Relaxed crystal structures

Ba2LaMoO6 (C2/m), relaxed in r2SCAN+U:
{"group": "C2/m", "cell": {"a": 10.435, "b": 6.107, "c": 6.168, "beta": 125.54}, "sites": [["Ba", "4i", 0.2471, 0, 0.7376], ["La", "2a", 0, 0, 0], ["Mo", "2d", 0, 0.5, 0.5], ["O", "4i", 0.2807, 0, 0.2126], ["O", "8j", 0.0385, 0.2666, 0.3105]]}

Mn2FeMoO6 (P1), relaxed in r2SCAN+U:
{"group": "P1", "cell": {"a": 5.227, "b": 5.237, "c": 5.523, "alpha": 90.73, "beta": 118.04, "gamma": 119.35}, "sites": [["Mn", "1a", 0, 0, 0], ["Mn", "1a", 0.001, 0.4873, 0.5046], ["Fe", "1a", 0.4539, 0.2217, 0.6693], ["Mo", "1a", 0.4356, 0.7104, 0.1523], ["O", "1a", 0.2652, 0.3296, 0.8562], ["O", "1a", 0.2647, 0.428, 0.3501], ["O", "1a", 0.5112, 0.071, 0.3602], ["O", "1a", 0.5166, 0.9304, 0.8625], ["O", "1a", 0.8862, 0.8158, 0.3556], ["O", "1a", 0.9314, 0.5858, 0.8676]]}

Mn2TiMoO6 (R3), relaxed in r2SCAN+U:
{"group": "R3", "cell": {"a": 5.245, "c": 13.943}, "sites": [["Mo", "3a", 0, 0, 0.162], ["Mn", "3a", 0, 0, 0.3822], ["Ti", "3a", 0, 0, 0.6595], ["Mn", "3a", 0, 0, 0.8767], ["O", "9b", 0.2819, 0.9536, 0.2578], ["O", "9b", 0.6828, 0.9595, 0.7543]]}

Mn2TaMoO6 (R3), relaxed in r2SCAN+U:
{"group": "R3", "cell": {"a": 5.349, "c": 14.157}, "sites": [["Mo", "3a", 0, 0, 0.165], ["Mn", "3a", 0, 0, 0.3826], ["Ta", "3a", 0, 0, 0.6632], ["Mn", "3a", 0, 0, 0.8765], ["O", "9b", 0.293, 0.9583, 0.2586], ["O", "9b", 0.6945, 0.974, 0.7542]]}

Mn2TaMoO6 (R3), relaxed in HSE06:
{"group": "R3", "cell": {"a": 5.314, "c": 14.144}, "sites": [["Mo", "3a", 0, 0, 0.165], ["Mn", "3a", 0, 0, 0.3812], ["Ta", "3a", 0, 0, 0.6628], ["Mn", "3a", 0, 0, 0.8753], ["O", "9b", 0.2909, 0.9572, 0.2577], ["O", "9b", 0.6911, 0.9705, 0.7535]]}

Mn2FeMoO6 (R3), relaxed in r2SCAN+U:
{"group": "R3", "cell": {"a": 5.211, "c": 14.14}, "sites": [["Mo", "3a", 0, 0, 0.153], ["Mn", "3a", 0, 0, 0.3618], ["Mn", "3a", 0, 0, 0.6436], ["Fe", "3a", 0, 0, 0.8579], ["O", "9b", 0.3066, 0.0131, 0.2477], ["O", "9b", 0.6811, 0.9744, 0.7566]]}

Mn2WMoO6 (P1), relaxed in r2SCAN+U:
{"group": "P1", "cell": {"a": 5.625, "b": 5.603, "c": 5.601, "alpha": 57.49, "beta": 56.94, "gamma": 56.43}, "sites": [["Mo", "1a", 0.165, 0.165, 0.165], ["Mn", "1a", 0.3891, 0.3828, 0.3724], ["W", "1a", 0.6641, 0.6658, 0.6642], ["Mn", "1a", 0.8849, 0.877, 0.8758], ["O", "1a", 0.5546, 0.9312, 0.2922], ["O", "1a", 0.2962, 0.5507, 0.9365], ["O", "1a", 0.9038, 0.3131, 0.5515], ["O", "1a", 0.4443, 0.0301, 0.779], ["O", "1a", 0.7791, 0.4559, 0.0332], ["O", "1a", 0.0349, 0.7809, 0.4551]]}

Mn2HfMoO6 (R3), relaxed in r2SCAN+U:
{"group": "R3", "cell": {"a": 5.348, "c": 14.272}, "sites": [["Mo", "3a", 0, 0, 0.162], ["Mn", "3a", 0, 0, 0.3795], ["Hf", "3a", 0, 0, 0.6593], ["Mn", "3a", 0, 0, 0.8743], ["O", "9b", 0.2827, 0.9708, 0.2554], ["O", "9b", 0.6795, 0.9656, 0.7562]]}

Mn2VMoO6 (P1), relaxed in r2SCAN+U:
{"group": "P1", "cell": {"a": 5.466, "b": 5.518, "c": 5.492, "alpha": 57.19, "beta": 56.54, "gamma": 57.05}, "sites": [["Mo", "1a", 0.162, 0.162, 0.162], ["Mn", "1a", 0.3814, 0.3746, 0.3862], ["V", "1a", 0.6607, 0.6627, 0.6602], ["Mn", "1a", 0.884, 0.8777, 0.8746], ["O", "1a", 0.5384, 0.9283, 0.3011], ["O", "1a", 0.3234, 0.5391, 0.9062], ["O", "1a", 0.9366, 0.2987, 0.5339], ["O", "1a", 0.437, 0.0246, 0.7979], ["O", "1a", 0.7983, 0.4315, 0.0356], ["O", "1a", 0.0205, 0.7851, 0.4455]]}

Mn2TaMoO6 (P21/c), relaxed in r2SCAN+U:
{"group": "P2_1/n", "cell": {"a": 5.339, "b": 5.483, "c": 7.753, "beta": 89.96}, "sites": [["Mn", "4e", 0.9974, 0.043, 0.2444], ["Mo", "2c", 0, 0.5, 0], ["Ta", "2b", 0.5, 0, 0], ["O", "4e", 0.1207, 0.4312, 0.2586], ["O", "4e", 0.6674, 0.3069, 0.0719], ["O", "4e", 0.687, 0.3268, 0.4444]]}
